Relaxed structures: V4InGaC2

Films of V4InGaC2 with (11-20) faces were cut to different thicknesses. Each has the bulk's composition, and bare surfaces. Indices refer to the conventional cell of the ordered crystal (P-6m2). The in-plane lattice was held at the bulk's, and all atoms relaxed.

V4InGaC2 (P-6m2), relaxed in PBEsol:
{"group": "P-6m2", "cell": {"a": 2.946, "c": 13.07}, "sites": [["C", "2h", "1/3", "2/3", 0.2591], ["Ga", "1b", 0, 0, 0.5], ["In", "1e", "2/3", "1/3", 0], ["V", "2g", 0, 0, 0.1782], ["V", "2i", "2/3", "1/3", 0.3414]]}

The (11-20) surface of V4InGaC2 (P-6m2), 4.4 Å film, relaxed in r2SCAN:
24
Lattice="13.146 0 0 0 5.1358 0 0 0 15.9463" pbc="T T F"
In 0 2.322 6.358
C 3.413 4.277 6.509
C 9.733 4.277 6.509
Ga 6.573 1.069 6.614
V 2.216 0.599 6.81
V 10.93 0.599 6.81
V 4.608 2.796 6.828
V 8.538 2.796 6.828
V 4.461 0.062 7.973
V 8.685 0.062 7.973
C 3.38 1.724 7.973
C 9.766 1.724 7.973
V 2.331 3.41 7.973
V 10.815 3.41 7.973
Ga 6.573 3.873 7.973
In 0 4.753 7.973
V 2.216 0.599 9.136
V 10.93 0.599 9.136
V 4.608 2.796 9.119
V 8.538 2.796 9.119
Ga 6.573 1.069 9.332
C 3.413 4.277 9.437
C 9.733 4.277 9.437
In 0 2.322 9.589

The (11-20) surface of V4InGaC2 (P-6m2), 4.4 Å film, relaxed in PBEsol:
24
Lattice="13.0694 0 0 0 5.1032 0 0 0 15.9463" pbc="T T F"
In 0 2.33 6.371
C 3.386 4.25 6.515
C 9.684 4.25 6.515
Ga 6.535 1.045 6.618
V 2.199 0.61 6.814
V 10.87 0.61 6.814
V 4.576 2.767 6.831
V 8.493 2.767 6.831
V 4.434 0.054 7.973
V 8.636 0.054 7.973
C 3.358 1.711 7.973
C 9.711 1.711 7.973
V 2.311 3.389 7.973
V 10.758 3.389 7.973
Ga 6.535 3.822 7.973
In 0 4.747 7.973
V 2.199 0.61 9.132
V 10.87 0.61 9.132
V 4.576 2.767 9.115
V 8.493 2.767 9.115
Ga 6.535 1.045 9.329
C 3.386 4.25 9.431
C 9.684 4.25 9.431
In 0 2.33 9.576

The (11-20) surface of V4InGaC2 (P-6m2), 5.9 Å film, relaxed in r2SCAN:
32
Lattice="13.146 0 0 0 5.1358 0 0 0 17.4195" pbc="T T F"
In 0 2.418 6.286
C 3.421 4.278 6.458
C 9.725 4.278 6.458
V 2.277 0.637 6.688
V 10.869 0.637 6.688
Ga 6.573 1.038 6.667
V 4.55 2.755 6.743
V 8.596 2.755 6.743
C 3.364 1.707 7.943
C 9.782 1.707 7.943
V 2.345 3.414 7.931
V 10.801 3.414 7.931
In 0 4.954 7.937
V 4.443 0.028 7.973
V 8.703 0.028 7.973
Ga 6.573 3.614 7.992
Ga 6.573 1.046 9.427
V 4.443 2.596 9.446
V 8.703 2.596 9.446
V 2.345 0.846 9.488
V 10.801 0.846 9.488
In 0 2.386 9.483
C 3.364 4.275 9.477
C 9.782 4.275 9.477
V 4.55 0.187 10.676
V 8.596 0.187 10.676
V 2.277 3.205 10.732
V 10.869 3.205 10.732
Ga 6.573 3.606 10.752
C 3.421 1.71 10.961
C 9.725 1.71 10.961
In 0 4.986 11.134

The (11-20) surface of V4InGaC2 (P-6m2), 5.9 Å film, relaxed in PBEsol:
32
Lattice="13.0694 0 0 0 5.1032 0 0 0 17.4195" pbc="T T F"
In 0 2.431 6.304
C 3.39 4.253 6.486
C 9.679 4.253 6.486
V 2.282 0.674 6.677
V 10.788 0.674 6.677
Ga 6.535 1.018 6.682
V 4.489 2.702 6.717
V 8.581 2.702 6.717
V 2.321 3.392 7.95
V 10.748 3.392 7.95
In 0 4.955 7.921
V 4.424 0.019 7.98
V 8.646 0.019 7.98
C 3.349 1.695 7.966
C 9.721 1.695 7.966
Ga 6.535 3.55 7.958
V 4.424 2.571 9.44
V 8.646 2.571 9.44
V 2.321 0.84 9.47
V 10.748 0.84 9.47
Ga 6.535 0.998 9.462
In 0 2.404 9.498
C 3.349 4.247 9.454
C 9.721 4.247 9.454
V 4.489 0.15 10.703
V 8.581 0.15 10.703
V 2.282 3.225 10.743
V 10.788 3.225 10.743
Ga 6.535 3.569 10.738
C 3.39 1.702 10.934
C 9.679 1.702 10.934
In 0 4.983 11.115

The (11-20) surface of V4InGaC2 (P-6m2), 7.4 Å film, relaxed in r2SCAN:
40
Lattice="13.146 0 0 0 5.1358 0 0 0 18.8927" pbc="T T F"
In 0 2.434 6.252
C 3.44 4.278 6.438
C 9.706 4.278 6.438
V 2.345 0.66 6.64
V 10.801 0.66 6.64
Ga 6.573 1.048 6.693
V 4.516 2.73 6.712
V 8.63 2.73 6.712
In 0 5.001 7.806
V 2.337 3.44 7.919
V 10.809 3.44 7.919
V 4.472 0.01 7.968
V 8.674 0.01 7.968
C 3.371 1.708 7.966
C 9.775 1.708 7.966
Ga 6.573 3.548 7.988
V 2.337 0.859 9.446
Ga 6.573 0.893 9.446
V 10.809 0.859 9.446
In 0 2.5 9.446
V 4.444 2.561 9.446
V 8.702 2.561 9.446
C 3.372 4.279 9.446
C 9.774 4.279 9.446
V 4.472 0.01 10.925
V 8.674 0.01 10.925
C 3.371 1.708 10.926
C 9.775 1.708 10.926
Ga 6.573 3.548 10.905
V 2.337 3.44 10.974
V 10.809 3.44 10.974
In 0 5.001 11.087
Ga 6.573 1.048 12.199
V 4.516 2.73 12.181
V 8.63 2.73 12.181
V 2.345 0.66 12.253
V 10.801 0.66 12.253
C 3.44 4.278 12.455
C 9.706 4.278 12.455
In 0 2.434 12.64

The (11-20) surface of V4InGaC2 (P-6m2), 7.4 Å film, relaxed in PBEsol:
40
Lattice="13.0694 0 0 0 5.1032 0 0 0 18.8927" pbc="T T F"
In 0 2.445 6.268
C 3.41 4.256 6.482
C 9.659 4.256 6.482
V 2.348 0.705 6.624
V 10.721 0.705 6.624
Ga 6.535 1.023 6.692
V 4.455 2.671 6.687
V 8.614 2.671 6.687
In 0 5 7.81
V 2.317 3.405 7.94
V 10.752 3.405 7.94
V 4.444 0.01 7.986
V 8.625 0.01 7.986
C 3.354 1.695 7.981
C 9.715 1.695 7.981
Ga 6.535 3.496 7.963
V 2.315 0.847 9.446
V 10.754 0.847 9.446
Ga 6.535 0.892 9.446
In 0 2.493 9.446
V 4.418 2.547 9.446
V 8.651 2.547 9.446
C 3.35 4.247 9.446
C 9.72 4.247 9.446
V 4.444 0.01 10.907
V 8.625 0.01 10.907
C 3.354 1.695 10.911
C 9.715 1.695 10.911
Ga 6.535 3.496 10.929
V 2.317 3.405 10.953
V 10.752 3.405 10.953
In 0 5 11.083
Ga 6.535 1.023 12.201
V 4.455 2.671 12.206
V 8.614 2.671 12.206
V 2.348 0.705 12.269
V 10.721 0.705 12.269
C 3.41 4.256 12.411
C 9.659 4.256 12.411
In 0 2.445 12.625
